Relaxed point defects in CuBSSe (I212121)

Each is one defect in a periodic cell, named by the atoms that it adds and removes. Nearby atoms may have rearranged, and its site needn't be the most stable one. Unless it was free, the lattice is the bulk crystal's, which may come from another functional.

One S vacancy (B12Cu12S11Se12, charge +2), loosely relaxed in r2SCAN:
47
Lattice="7.8553 2.5166 4.6767 7.8553 -2.5166 -4.6767 0 10.0665 0" pbc="T T T"
Cu 7.758 3.793 -3.399
Cu 7.887 -1.357 -3.321
S 4.205 -0.013 -2.362
S 9.448 5.03 -2.352
S 9.447 0.005 -2.331
S 6.186 2.515 -2.338
S 11.445 2.517 -2.339
S 4.209 5.044 -2.324
S 6.201 7.549 -2.342
Cu 13.147 1.4 -1.386
Cu 7.89 6.394 -1.362
Cu 2.634 1.241 -1.324
Cu 7.756 1.235 -1.277
B 10.449 3.745 -1.262
Cu 2.626 6.35 -1.271
B 5.202 8.816 -1.281
B 5.22 3.778 -1.221
Cu 13.351 6.063 -1.134
B 10.209 9.324 -0.84
Se 14.344 7.802 -0.061
Se 11.883 9.914 -0.081
Se 3.888 2.706 0.044
Se 9.153 2.701 -0.022
Se 14.452 2.706 0.039
Se 6.598 4.845 -0.048
Se 11.745 4.842 -0.047
Se 1.303 4.851 0.014
Se 9.203 7.828 0.018
Se 1.347 9.789 -0.021
Se 4.029 7.694 0.07
Se 6.481 9.807 0.057
B 2.356 8.291 0.832
Cu 5.493 1.485 1.131
B 7.908 3.808 1.216
B 13.077 3.771 1.217
Cu 10.481 1.197 1.251
B 2.595 3.807 1.258
Cu 10.491 6.308 1.321
B 7.839 8.768 1.275
B 13.06 8.798 1.271
Cu 5.294 6.148 1.381
S 6.906 2.604 2.345
S 8.915 5.033 2.337
S 6.905 7.462 2.326
S 8.823 10.067 2.334
B 7.841 11.365 3.396
B 7.909 6.261 3.456

One S vacancy (B12Cu12S11Se12, charge -2), loosely relaxed in r2SCAN:
47
Lattice="7.8553 2.5166 4.6767 7.8553 -2.5166 -4.6767 0 10.0665 0" pbc="T T T"
Cu 8.012 -1.244 -3.355
Cu 7.821 3.87 -3.45
S 4.316 5.017 -2.395
S 9.544 4.964 -2.393
S 6.338 7.582 -2.376
Cu 11.282 7.691 -2.392
S 4.326 0.073 -2.299
S 9.473 0.163 -2.286
S 11.504 2.541 -2.342
S 6.285 2.56 -2.346
Cu 2.593 6.229 -1.508
Cu 13.16 1.29 -1.358
Cu 8.003 6.338 -1.368
Cu 2.666 1.301 -1.239
Cu 7.782 1.263 -1.247
B 5.258 3.778 -1.22
B 10.473 3.76 -1.23
B 5.328 8.807 -1.236
B 10.568 9.053 -1.193
Se 3.978 7.6 -0.212
Se 14.317 7.788 -0.154
Se 9.218 7.913 -0.052
Se 9.184 2.722 0.027
Se 14.467 2.735 0.001
Se 1.344 4.88 -0.032
Se 6.64 4.873 -0.043
Se 11.804 4.869 -0.043
Se 1.432 9.8 0.042
Se 4.034 2.694 0.127
Se 6.425 9.921 0.126
Se 11.825 10.04 0.11
B 2.639 3.811 1.227
B 13.149 3.815 1.232
B 7.849 8.864 1.194
B 13.15 8.861 1.19
B 7.918 3.816 1.265
Cu 5.295 6.281 1.289
Cu 10.481 6.388 1.255
B 2.966 8.587 1.269
Cu 10.5 1.363 1.435
S 6.907 2.567 2.292
S 8.933 5.082 2.336
S 6.921 7.562 2.322
S 8.837 10.115 2.316
Cu 4.869 8.461 2.695
B 7.908 6.315 3.432
B 7.865 11.392 3.428

One S vacancy (B12Cu12S11Se12, charge +1, atomic moments summing to 0.5 μB), relaxed in r2SCAN:
47
Lattice="7.8553 2.5166 4.6767 7.8553 -2.5166 -4.6767 0 10.0665 0" pbc="T T T"
Cu 7.791 3.769 -3.396
Cu 7.862 -1.33 -3.348
S 4.234 4.994 -2.358
S 9.451 4.998 -2.377
S 4.228 0.001 -2.338
S 9.437 0.011 -2.325
S 6.212 2.508 -2.346
S 11.449 2.52 -2.346
S 6.209 7.538 -2.341
Cu 13.132 1.362 -1.381
Cu 2.609 6.24 -1.388
Cu 7.884 6.307 -1.385
Cu 2.628 1.244 -1.313
Cu 7.76 1.245 -1.274
B 10.435 3.767 -1.272
B 5.237 3.756 -1.228
Cu 13.28 6.106 -1.213
B 5.194 8.778 -1.234
B 10.224 9.288 -0.869
Se 3.935 7.651 -0.05
Se 14.36 7.784 -0.059
Se 3.89 2.708 0.042
Se 9.15 2.711 -0.022
Se 14.428 2.718 0.021
Se 1.301 4.837 -0.005
Se 6.57 4.823 -0.024
Se 11.745 4.834 -0.047
Se 9.18 7.813 -0.02
Se 1.37 9.811 0.032
Se 11.853 9.936 -0.026
Se 6.492 9.809 0.054
B 2.578 8.59 1.097
Cu 5.443 1.449 1.197
B 7.893 3.796 1.224
B 13.083 3.778 1.22
Cu 10.479 1.283 1.316
B 2.595 3.806 1.254
Cu 5.24 6.235 1.316
Cu 10.473 6.302 1.295
B 7.843 8.781 1.272
B 13.077 8.783 1.269
S 8.908 5.033 2.325
S 6.902 7.468 2.309
S 8.846 10.061 2.333
S 6.917 2.581 2.372
B 7.894 6.253 3.445
B 7.883 11.348 3.438

One S vacancy (B12Cu12S11Se12, charge -1, atomic moments summing to 0.7 μB), loosely relaxed in r2SCAN:
47
Lattice="7.8553 2.5166 4.6767 7.8553 -2.5166 -4.6767 0 10.0665 0" pbc="T T T"
Cu 7.958 -1.246 -3.374
Cu 7.839 3.88 -3.439
S 6.278 2.559 -2.352
S 4.299 5.019 -2.358
S 9.547 5.015 -2.38
S 6.309 7.571 -2.37
S 4.306 0.055 -2.325
S 9.469 0.104 -2.297
S 11.497 2.536 -2.336
Cu 13.168 1.286 -1.365
Cu 2.626 6.239 -1.427
Cu 7.957 6.316 -1.368
Cu 2.681 1.29 -1.252
Cu 7.787 1.254 -1.256
B 5.271 3.766 -1.2
B 10.479 3.776 -1.237
B 5.311 8.812 -1.234
B 10.509 9.011 -1.173
Se 14.315 7.756 -0.153
Se 11.807 4.88 -0.06
Se 3.968 7.661 -0.141
Se 9.188 2.724 0.004
Se 14.456 2.739 -0.011
Se 1.34 4.861 -0.006
Se 6.62 4.87 -0.014
Se 9.226 7.843 -0.049
Se 1.407 9.819 0.039
Se 4.015 2.681 0.139
Se 6.45 9.911 0.123
Se 11.826 9.983 0.056
B 2.641 3.8 1.24
B 13.146 3.819 1.218
B 13.142 8.831 1.202
B 7.882 8.856 1.199
B 7.92 3.802 1.264
Cu 5.283 6.307 1.31
Cu 10.509 6.346 1.286
B 2.857 8.703 1.255
Cu 10.515 1.345 1.393
Cu 3.592 10.397 2.104
S 6.922 2.546 2.298
S 8.939 5.067 2.343
S 6.936 7.568 2.317
S 8.877 10.095 2.323
Cu 4.877 8.538 2.732
B 7.914 6.313 3.43
B 7.872 11.363 3.425

One Se vacancy (B12Cu12S12Se11, charge +2), loosely relaxed in r2SCAN:
47
Lattice="7.8553 2.5166 4.6767 7.8553 -2.5166 -4.6767 0 10.0665 0" pbc="T T T"
Cu 7.925 -1.289 -3.349
Cu 7.744 4.003 -3.155
S 6.23 2.524 -2.375
S 9.525 4.963 -2.374
S 6.228 7.573 -2.357
S 4.231 0.027 -2.313
S 9.581 0.027 -2.325
S 11.558 2.596 -2.335
S 4.209 5.033 -2.326
S 11.448 7.55 -2.333
Cu 2.775 6.573 -1.5
Cu 2.532 1.291 -1.36
Cu 7.895 1.274 -1.441
Cu 7.88 6.286 -1.411
Cu 13.1 1.249 -1.322
Cu 13.016 6.349 -1.285
B 5.235 3.788 -1.238
B 10.477 3.759 -1.172
B 5.262 8.826 -1.233
B 10.471 8.777 -1.181
Se 6.573 4.806 -0.055
Se 6.579 9.917 -0.057
Se 9.186 2.647 -0.002
Se 3.857 2.765 -0.048
Se 14.448 2.75 0.023
Se 11.757 4.844 0.026
Se 9.153 7.709 0.005
Se 14.367 7.766 0.003
Se 1.322 9.833 -0.022
Se 11.767 9.87 0.023
Se 4.031 7.736 0.067
B 7.846 3.698 1.163
B 13.061 3.776 1.218
B 2.65 8.783 1.238
B 7.871 8.845 1.161
B 13.075 8.82 1.24
Cu 5.181 1.225 1.286
Cu 10.478 1.224 1.419
Cu 10.43 6.239 1.394
Cu 5.491 6.298 1.431
B 3.077 3.578 1.592
S 6.832 2.485 2.299
S 8.698 5.039 2.264
S 6.852 7.734 2.425
S 8.825 10.027 2.385
B 7.287 6.052 2.968
B 7.824 11.331 3.439

One Se vacancy (B12Cu12S12Se11, charge -2), relaxed in r2SCAN:
47
Lattice="7.8553 2.5166 4.6767 7.8553 -2.5166 -4.6767 0 10.0665 0" pbc="T T T"
Cu 7.863 -1.201 -3.264
S 9.481 5.008 -2.41
S 4.155 0.041 -2.292
S 6.156 2.621 -2.349
S 11.539 7.537 -2.312
S 6.213 7.586 -2.297
S 9.581 -0.015 -2.218
S 11.518 2.573 -2.189
S 4.177 5.112 -2.22
Cu 7.918 1.476 -1.54
Cu 7.905 6.291 -1.365
Cu 13.189 6.345 -1.281
Cu 2.592 1.369 -1.233
Cu 13.206 1.416 -1.17
B 5.179 3.793 -1.194
B 10.495 3.88 -1.214
B 5.177 8.845 -1.211
B 10.56 8.79 -1.185
Se 3.815 7.758 -0.074
Se 6.532 9.995 -0.103
Se 9.156 2.77 0.005
Se 6.532 4.861 -0.006
Se 11.782 4.913 0.044
Se 9.159 7.797 -0.01
Se 1.291 9.916 0.049
Se 3.87 2.854 0.089
Se 11.829 9.875 0.052
Se 14.486 2.944 0.177
Se 14.482 7.725 0.151
Cu 0.916 4.352 0.307
B 7.775 8.937 1.145
B 7.816 3.79 1.231
Cu 5.216 1.312 1.312
B 13.045 3.821 1.344
Cu 5.135 6.313 1.266
B 2.637 8.816 1.272
B 13.087 8.813 1.299
Cu 10.427 1.253 1.352
Cu 10.445 6.343 1.393
B 2.499 3.948 1.451
S 6.794 7.632 2.14
S 8.803 5.051 2.322
S 6.813 2.554 2.391
S 8.809 10.077 2.375
B 8.176 6.714 3.067
Cu 9.806 8.065 3.249
B 7.811 11.347 3.506

One Se vacancy (B12Cu12S12Se11, charge +1, atomic moments summing to 0.5 μB), loosely relaxed in r2SCAN:
47
Lattice="7.8553 2.5166 4.6767 7.8553 -2.5166 -4.6767 0 10.0665 0" pbc="T T T"
Cu 7.94 -1.3 -3.324
Cu 7.78 3.921 -3.194
S 9.512 4.977 -2.373
S 6.241 7.559 -2.358
S 4.244 0.015 -2.319
S 9.552 0.036 -2.343
S 6.224 2.523 -2.345
S 11.576 2.535 -2.259
S 4.224 5.033 -2.326
S 11.455 7.553 -2.335
Cu 2.745 6.517 -1.494
Cu 2.573 1.315 -1.35
Cu 7.892 1.279 -1.414
Cu 7.886 6.282 -1.382
Cu 13.189 1.245 -1.26
Cu 13.026 6.334 -1.286
B 5.221 3.788 -1.215
B 10.508 3.754 -1.211
B 5.269 8.816 -1.243
B 10.47 8.807 -1.213
Se 9.189 2.677 -0.004
Se 3.886 2.759 -0.012
Se 6.569 4.813 -0.034
Se 11.763 4.835 0.033
Se 3.99 7.747 0.039
Se 9.171 7.716 0.004
Se 14.387 7.753 -0.001
Se 1.329 9.842 -0.032
Se 6.57 9.899 -0.039
Se 11.783 9.87 0.006
Se 14.484 2.774 0.052
B 7.844 3.704 1.175
B 13.078 3.782 1.237
B 2.641 8.794 1.235
B 7.861 8.82 1.163
B 13.079 8.815 1.235
Cu 5.199 1.227 1.284
Cu 10.474 1.239 1.385
B 2.815 3.748 1.419
Cu 5.36 6.289 1.391
Cu 10.442 6.25 1.409
S 6.838 2.482 2.306
S 8.717 5.042 2.291
S 6.814 7.682 2.373
S 8.831 10.021 2.363
B 7.36 6.077 3.033
B 7.84 11.325 3.432

One Se vacancy (B12Cu12S12Se11, charge -1, atomic moments summing to 0.8 μB), loosely relaxed in r2SCAN:
47
Lattice="7.8553 2.5166 4.6767 7.8553 -2.5166 -4.6767 0 10.0665 0" pbc="T T T"
Cu 7.824 -1.177 -3.304
S 6.163 2.612 -2.354
S 9.476 5.008 -2.419
S 4.169 0.047 -2.299
S 9.574 0.039 -2.288
S 6.201 7.595 -2.3
S 11.506 7.567 -2.309
S 11.528 2.587 -2.235
S 4.179 5.115 -2.213
Cu 7.875 1.364 -1.513
Cu 7.9 6.296 -1.372
Cu 2.596 1.345 -1.254
Cu 13.168 6.354 -1.288
Cu 13.198 1.381 -1.2
B 5.201 3.811 -1.196
B 10.472 3.868 -1.225
B 5.172 8.846 -1.211
B 10.542 8.825 -1.183
Se 3.826 7.753 -0.059
Se 6.525 9.983 -0.074
Se 9.149 2.748 -0.005
Se 6.544 4.88 0.002
Se 11.757 4.923 0.031
Se 9.153 7.809 -0.023
Se 3.888 2.811 0.061
Se 14.451 2.944 0.127
Se 14.465 7.721 0.148
Se 1.285 9.931 0.053
Se 11.803 9.907 0.052
Cu 0.834 4.309 0.418
B 7.827 3.794 1.221
B 7.807 8.935 1.165
Cu 5.228 1.298 1.327
B 13.028 3.833 1.32
Cu 5.18 6.359 1.279
B 2.626 8.826 1.266
B 13.082 8.827 1.284
Cu 10.411 1.268 1.375
B 2.634 3.905 1.359
Cu 10.448 6.384 1.393
S 6.837 7.635 2.185
S 8.833 5.059 2.324
S 6.838 2.552 2.381
S 8.819 10.064 2.41
B 8.203 6.681 3.106
Cu 9.804 8.044 3.366
B 7.815 11.346 3.524

One Se vacancy (B12Cu12S12Se11, charge -3, atomic moments summing to 0.6 μB), loosely relaxed in r2SCAN:
47
Lattice="7.8553 2.5166 4.6767 7.8553 -2.5166 -4.6767 0 10.0665 0" pbc="T T T"
Cu 7.839 -1.188 -3.26
B 10.09 1.546 -2.949
S 4.102 -0.038 -2.27
Cu 8.282 2.347 -2.274
S 6.089 2.556 -2.266
S 9.485 5.019 -2.332
S 11.577 7.488 -2.328
S 6.213 7.557 -2.288
S 9.539 -0.079 -2.152
S 4.218 5.109 -2.239
S 11.486 2.586 -2.12
Cu 13.2 6.225 -1.272
Cu 7.872 6.273 -1.316
Cu 2.64 1.306 -1.187
B 5.154 3.785 -1.179
B 10.578 8.734 -1.222
B 5.157 8.792 -1.193
Cu 13.213 1.4 -1.14
B 10.505 3.902 -1.112
Se 6.531 9.972 -0.166
Se 9.098 2.739 -0.043
Se 6.506 4.844 0.038
Se 3.797 7.684 -0.034
Se 9.166 7.785 -0.042
Se 11.847 9.824 0.031
Se 3.808 2.904 0.089
Se 14.492 7.681 0.141
Se 1.272 9.885 0.081
Se 14.414 2.936 0.218
Cu 0.872 4.34 0.197
Se 11.744 4.932 0.156
B 7.761 8.936 1.108
Cu 5.19 1.291 1.214
B 7.8 3.754 1.244
Cu 10.415 1.227 1.281
B 2.63 8.787 1.289
B 13.119 8.777 1.299
B 13.001 3.754 1.399
Cu 5.181 6.336 1.361
Cu 10.275 6.385 1.5
S 6.933 7.6 2.158
S 8.808 10.091 2.344
S 6.769 2.508 2.382
S 8.778 4.896 2.411
B 8.514 6.775 2.864
Cu 9.938 8.208 3.27
B 7.795 11.32 3.488

One Cu vacancy (B12Cu11S12Se12, charge -1), loosely relaxed in r2SCAN:
47
Lattice="7.8553 2.5166 4.6767 7.8553 -2.5166 -4.6767 0 10.0665 0" pbc="T T T"
Cu 7.861 3.762 -3.344
S 9.485 -0.022 -2.408
S 6.204 7.56 -2.403
S 4.226 0.007 -2.333
S 6.222 2.509 -2.342
S 11.488 2.521 -2.328
S 4.224 5.012 -2.348
S 9.483 5.036 -2.34
S 11.46 7.538 -2.35
Cu 7.902 1.252 -1.374
Cu 7.818 6.33 -1.37
Cu 2.574 1.213 -1.287
Cu 13.142 1.316 -1.283
Cu 2.622 6.302 -1.335
Cu 13.092 6.299 -1.335
B 5.23 8.78 -1.274
B 10.465 8.835 -1.277
B 5.225 3.765 -1.241
B 10.481 3.779 -1.243
Se 3.933 2.702 0.001
Se 9.168 2.709 -0.009
Se 1.327 4.836 0.001
Se 6.546 4.839 -0.021
Se 11.789 4.823 -0.004
Se 3.923 7.748 -0.007
Se 9.163 7.749 -0.02
Se 14.392 7.737 0.004
Se 6.559 9.854 -0.037
Se 11.779 9.865 -0.023
Se 14.49 2.667 0.105
Se 1.215 9.914 0.094
B 13.108 3.744 1.213
B 7.847 3.767 1.231
B 2.589 8.825 1.197
B 7.855 8.801 1.226
B 13.072 8.805 1.244
Cu 5.256 1.215 1.321
Cu 10.478 1.243 1.33
B 2.638 3.764 1.259
Cu 5.246 6.29 1.33
Cu 10.452 6.265 1.324
S 6.858 2.511 2.338
S 8.831 5.024 2.345
S 6.864 7.543 2.345
S 8.841 10.069 2.342
B 7.833 6.277 3.479
B 7.869 11.339 3.474

One B vacancy (B11Cu12S12Se12, charge -3), loosely relaxed in r2SCAN:
47
Lattice="7.8553 2.5166 4.6767 7.8553 -2.5166 -4.6767 0 10.0665 0" pbc="T T T"
Cu 7.874 3.752 -3.362
Cu 7.859 -1.283 -3.163
S 4.135 0.013 -2.387
S 6.183 2.531 -2.371
S 4.201 5.028 -2.353
S 11.59 7.521 -2.387
S 9.575 -0.003 -2.314
S 11.478 2.527 -2.345
S 9.494 5.044 -2.344
S 6.14 7.535 -2.302
Cu 7.79 1.192 -1.359
Cu 2.533 6.344 -1.365
Cu 2.608 1.297 -1.315
Cu 13.108 1.282 -1.329
B 5.223 3.8 -1.26
Cu 13.201 6.246 -1.341
Cu 7.921 6.414 -1.317
B 10.463 3.779 -1.248
B 10.565 8.692 -1.249
B 5.163 8.902 -1.244
Se 9.132 2.699 -0.052
Se 6.518 9.762 -0.083
Se 3.96 2.724 0.006
Se 1.305 4.788 -0.007
Se 11.77 4.832 -0.013
Se 6.562 4.867 -0.046
Se 3.907 7.741 -0.009
Se 9.242 7.844 -0.037
Se 14.43 7.78 0.018
Se 11.807 9.854 -0.02
Se 14.387 2.627 0.123
Se 1.328 9.948 0.107
Cu 5.352 1.221 1.216
B 2.629 3.773 1.239
B 7.846 3.774 1.218
B 13.037 3.758 1.235
B 2.668 8.81 1.241
B 13.08 8.804 1.236
Cu 10.432 1.22 1.318
Cu 10.415 6.294 1.269
Cu 5.264 6.282 1.38
S 6.868 2.546 2.339
S 8.823 5.003 2.348
S 6.888 7.421 2.406
S 8.814 10.188 2.388
B 7.735 6.216 3.481
B 7.97 11.397 3.469

One B vacancy (B11Cu12S12Se12, charge -2, atomic moments summing to 0.8 μB), loosely relaxed in r2SCAN:
47
Lattice="7.8553 2.5166 4.6767 7.8553 -2.5166 -4.6767 0 10.0665 0" pbc="T T T"
Cu 7.876 3.747 -3.369
Cu 7.85 -1.283 -3.17
S 4.157 0.015 -2.384
S 6.195 2.527 -2.375
S 11.482 2.521 -2.35
S 4.189 5.031 -2.352
S 11.574 7.524 -2.374
S 9.554 0.001 -2.316
S 9.499 5.032 -2.345
S 6.161 7.524 -2.298
Cu 7.799 1.221 -1.36
Cu 2.531 6.372 -1.366
Cu 2.599 1.287 -1.323
Cu 13.105 1.273 -1.33
B 5.226 3.789 -1.266
Cu 13.198 6.25 -1.34
Cu 7.926 6.403 -1.314
B 10.474 3.768 -1.247
B 10.544 8.703 -1.237
B 5.185 8.873 -1.248
Se 6.528 9.796 -0.093
Se 3.959 2.716 -0.005
Se 9.14 2.695 -0.034
Se 1.314 4.792 -0.017
Se 11.775 4.84 -0.018
Se 6.556 4.86 -0.047
Se 3.919 7.741 -0.004
Se 14.426 7.783 0.016
Se 9.206 7.851 -0.022
Se 11.805 9.851 -0.014
Se 14.393 2.63 0.108
Se 1.32 9.948 0.109
Cu 5.341 1.223 1.24
B 2.635 3.768 1.236
B 7.845 3.771 1.22
B 13.057 3.761 1.228
B 2.666 8.811 1.241
B 13.08 8.804 1.239
Cu 10.425 1.218 1.344
Cu 10.403 6.282 1.265
Cu 5.267 6.279 1.372
S 6.871 2.54 2.344
S 8.823 5.009 2.344
S 6.877 7.432 2.397
S 8.799 10.178 2.382
B 7.748 6.235 3.474
B 7.97 11.396 3.475

One interstitial S atom (B12Cu12S13Se12, charge -2), relaxed in r2SCAN:
49
Lattice="7.8553 2.5166 4.6767 7.8553 -2.5166 -4.6767 0 10.0665 0" pbc="T T T"
Cu 7.788 -1.287 -3.385
Cu 7.722 3.728 -3.353
B 5.483 1.259 -3.104
S 11.255 2.33 -2.518
S 9.321 5.062 -2.452
S 11.295 7.722 -2.482
S 9.282 -0.027 -2.297
S 6.295 7.503 -2.299
S 4.433 -0.093 -2.164
S 4.305 5.218 -2.161
S 6.478 2.478 -1.987
B 4.761 3.367 -1.835
B 10.424 3.817 -1.537
Cu 12.997 6.758 -1.545
Cu 13.049 1.333 -1.432
Cu 2.697 1.104 -1.26
B 10.389 8.876 -1.261
Se 12.161 4.597 -1.24
Cu 7.844 6.245 -1.227
Cu 2.561 6.297 -1.217
B 5.318 8.701 -1.126
Cu 8.084 1.301 -0.952
Se 3.897 2.675 0.022
Se 14.349 2.758 0.034
Se 1.232 4.801 0.042
Se 14.356 7.741 -0.007
Se 9.18 7.786 -0.019
Se 1.263 9.861 -0.013
Se 11.785 9.919 -0.031
Se 9.391 2.924 0.121
Se 3.951 7.718 0.094
Se 6.609 9.825 0.12
Se 6.65 4.795 0.159
B 2.445 3.6 1.184
B 2.535 8.816 1.214
B 13.078 8.842 1.244
B 7.991 3.932 1.32
S 11.981 5.061 1.317
B 7.982 8.832 1.305
Cu 5.314 1.305 1.377
Cu 10.617 1.347 1.401
Cu 5.277 6.172 1.406
Cu 10.317 6.678 1.612
S 6.941 2.57 2.367
S 6.997 7.636 2.352
S 8.949 10.145 2.365
S 8.935 5.079 2.519
B 7.857 11.338 3.444
B 7.837 6.322 3.477

One interstitial S atom (B12Cu12S13Se12, charge -1, atomic moments summing to 0.8 μB), relaxed in r2SCAN:
49
Lattice="7.8553 2.5166 4.6767 7.8553 -2.5166 -4.6767 0 10.0665 0" pbc="T T T"
Cu 7.822 -1.278 -3.369
Cu 7.728 3.734 -3.366
B 5.457 1.176 -3.085
S 11.299 2.379 -2.451
S 9.331 5.063 -2.455
S 11.301 7.739 -2.513
S 9.326 0.018 -2.308
S 6.329 7.476 -2.302
S 4.308 5.189 -2.226
S 4.446 -0.18 -2.135
S 6.427 2.477 -2.063
B 4.71 3.347 -1.882
Cu 13.018 6.815 -1.573
B 10.418 3.843 -1.494
Cu 13.08 1.305 -1.41
Cu 2.719 1.108 -1.305
B 10.405 8.887 -1.271
Cu 7.848 6.212 -1.225
Cu 2.581 6.304 -1.247
Se 12.158 4.689 -1.129
B 5.355 8.642 -1.106
Cu 8.059 1.323 -1
Se 3.904 2.689 0.007
Se 14.351 2.745 0.049
Se 1.254 4.829 0.039
Se 9.176 7.787 -0.043
Se 14.381 7.762 -0.023
Se 1.284 9.87 -0.034
Se 11.789 9.918 -0.031
Se 9.357 2.936 0.112
Se 3.965 7.683 0.117
Se 6.614 9.817 0.1
Se 6.608 4.813 0.162
B 2.497 3.665 1.181
B 2.543 8.818 1.199
B 13.106 8.846 1.217
B 7.962 3.957 1.322
B 7.975 8.829 1.282
Cu 5.33 1.313 1.358
Cu 10.596 1.352 1.378
S 11.789 4.844 1.42
Cu 5.294 6.189 1.541
Cu 10.291 6.703 1.625
S 6.944 2.572 2.348
S 8.945 10.135 2.346
S 6.98 7.647 2.375
S 8.901 5.101 2.53
B 7.872 11.348 3.428
B 7.826 6.335 3.503

One interstitial Se atom (B12Cu12S12Se13, charge -2), loosely relaxed in r2SCAN:
49
Lattice="7.8553 2.5166 4.6767 7.8553 -2.5166 -4.6767 0 10.0665 0" pbc="T T T"
Cu 8.074 4.308 -3.746
Cu 7.806 -1.475 -3.35
Se 5.828 4.21 -2.932
S 4.111 -0.18 -2.407
S 9.548 -0.162 -2.373
S 9.543 5.155 -2.359
S 11.556 7.561 -2.358
S 11.451 2.473 -2.337
S 6.055 7.472 -2.312
S 6.263 1.783 -2.174
S 3.602 5.367 -1.929
Cu 13.094 1.05 -1.497
Cu 2.734 1.334 -1.398
Cu 7.829 6.386 -1.417
Cu 8.072 0.955 -1.273
B 10.502 3.817 -1.272
Cu 13.162 6.238 -1.346
B 5.142 8.745 -1.228
B 10.541 8.731 -1.235
B 4.936 4.275 -1.127
Cu 2.077 6.501 -0.854
Se 14.55 8.065 -0.522
Se 9.115 2.806 -0.159
Se 14.366 2.459 -0.135
Se 1.412 9.94 -0.109
Se 3.963 2.801 -0.05
Se 11.84 4.763 0.002
Se 9.214 7.667 -0.028
Se 6.557 9.739 0.039
Se 11.826 9.737 -0.025
Se 6.5 5.072 0.075
Se 3.895 7.758 0.101
Se 1.074 4.684 0.253
Cu 10.464 1.239 1.03
B 7.855 3.904 1.099
B 2.61 3.717 1.244
B 7.913 8.722 1.234
B 2.677 8.918 1.224
Cu 5.28 1.307 1.254
B 13.174 3.442 1.255
Cu 10.544 6.249 1.374
Cu 5.22 6.416 1.512
B 12.743 8.645 1.591
S 6.985 2.581 2.084
S 8.982 10.09 2.119
S 8.891 5.034 2.303
S 6.963 7.527 2.426
B 8.053 11.411 3.09
B 7.847 6.177 3.466

One interstitial Se atom (B12Cu12S12Se13, charge -1, atomic moments summing to 0.6 μB), loosely relaxed in r2SCAN:
49
Lattice="7.8553 2.5166 4.6767 7.8553 -2.5166 -4.6767 0 10.0665 0" pbc="T T T"
Cu 8.198 4.256 -3.742
Cu 7.821 -1.409 -3.354
Se 6.094 3.729 -2.761
S 9.545 -0.141 -2.401
S 11.432 2.506 -2.352
S 9.559 5.185 -2.326
S 6.109 7.517 -2.339
S 11.571 7.571 -2.347
S 6.178 1.648 -2.164
S 3.828 5.35 -2.116
Cu 13.068 1.093 -1.522
Cu 2.729 1.332 -1.403
Cu 7.838 6.402 -1.397
Cu 8.063 0.953 -1.266
B 10.485 3.816 -1.269
Cu 13.146 6.285 -1.272
B 10.527 8.748 -1.254
B 5.131 8.735 -1.242
B 5.056 4.276 -1.128
Cu 2.231 6.428 -0.993
Se 14.483 8.052 -0.289
Se 14.364 2.461 -0.153
Se 9.053 2.824 -0.176
Se 3.967 2.842 -0.074
Se 11.766 9.847 -0.069
Se 1.4 9.946 -0.092
Se 11.83 4.753 0.027
Se 9.218 7.694 -0.002
Se 6.497 5.11 0.109
Se 3.883 7.746 0.084
Se 6.526 9.741 0.054
Se 1.132 4.707 0.17
Cu 10.322 1.239 1.031
B 7.826 3.891 1.13
Cu 5.238 1.336 1.236
B 13.06 3.382 1.155
B 2.614 3.74 1.23
B 2.682 8.92 1.231
B 7.887 8.735 1.262
Cu 10.555 6.254 1.374
B 12.826 8.829 1.406
Cu 5.204 6.44 1.52
S 6.936 2.56 2.124
S 11.916 2.286 2.244
S 8.907 10.094 2.203
S 8.869 5.039 2.305
S 6.927 7.559 2.453
B 7.974 11.432 3.2
B 7.826 6.197 3.454

One interstitial B atom (B13Cu12S12Se12, charge +3), loosely relaxed in r2SCAN:
49
Lattice="7.8553 2.5166 4.6767 7.8553 -2.5166 -4.6767 0 10.0665 0" pbc="T T T"
Cu 8.223 4.015 -3.701
Cu 7.81 -1.295 -3.326
S 6.075 2.497 -2.488
S 11.492 2.46 -2.36
S 9.565 5.103 -2.359
S 4.167 -0.054 -2.315
S 9.484 -0.068 -2.34
S 6.165 7.556 -2.285
S 4.084 5.034 -2.234
S 11.559 7.55 -2.249
Cu 13.127 1.094 -1.362
Cu 7.823 1.249 -1.426
Cu 2.577 1.319 -1.364
Cu 7.871 6.315 -1.412
B 10.473 3.723 -1.318
B 5.133 3.853 -1.169
B 5.211 8.816 -1.196
B 10.468 8.789 -1.177
Cu 2.589 6.303 -1.141
Cu 13.072 6.226 -1.032
Se 9.118 2.728 -0.111
Se 6.54 4.868 -0.077
Se 14.358 2.623 -0.04
Se 3.941 2.666 0.028
Se 1.299 4.705 0.007
Se 11.675 4.724 0.031
Se 9.139 7.703 -0.008
Se 1.358 9.894 0.012
Se 6.538 9.913 -0.03
Se 3.968 7.758 0.051
Se 11.729 9.886 0.058
Se 14.279 7.9 0.171
B 14.2 5.998 0.636
B 7.843 3.825 1.129
B 12.982 3.584 1.175
B 7.837 8.798 1.162
B 2.737 8.862 1.239
B 2.631 3.706 1.283
Cu 5.275 6.255 1.347
Cu 10.451 6.27 1.336
Cu 5.287 1.287 1.394
Cu 10.301 1.273 1.369
B 12.908 8.834 1.437
S 7.025 2.497 2.248
S 8.81 5.05 2.286
S 6.827 7.572 2.353
S 8.899 9.933 2.375
B 8.464 11.601 2.977
B 7.788 6.248 3.399
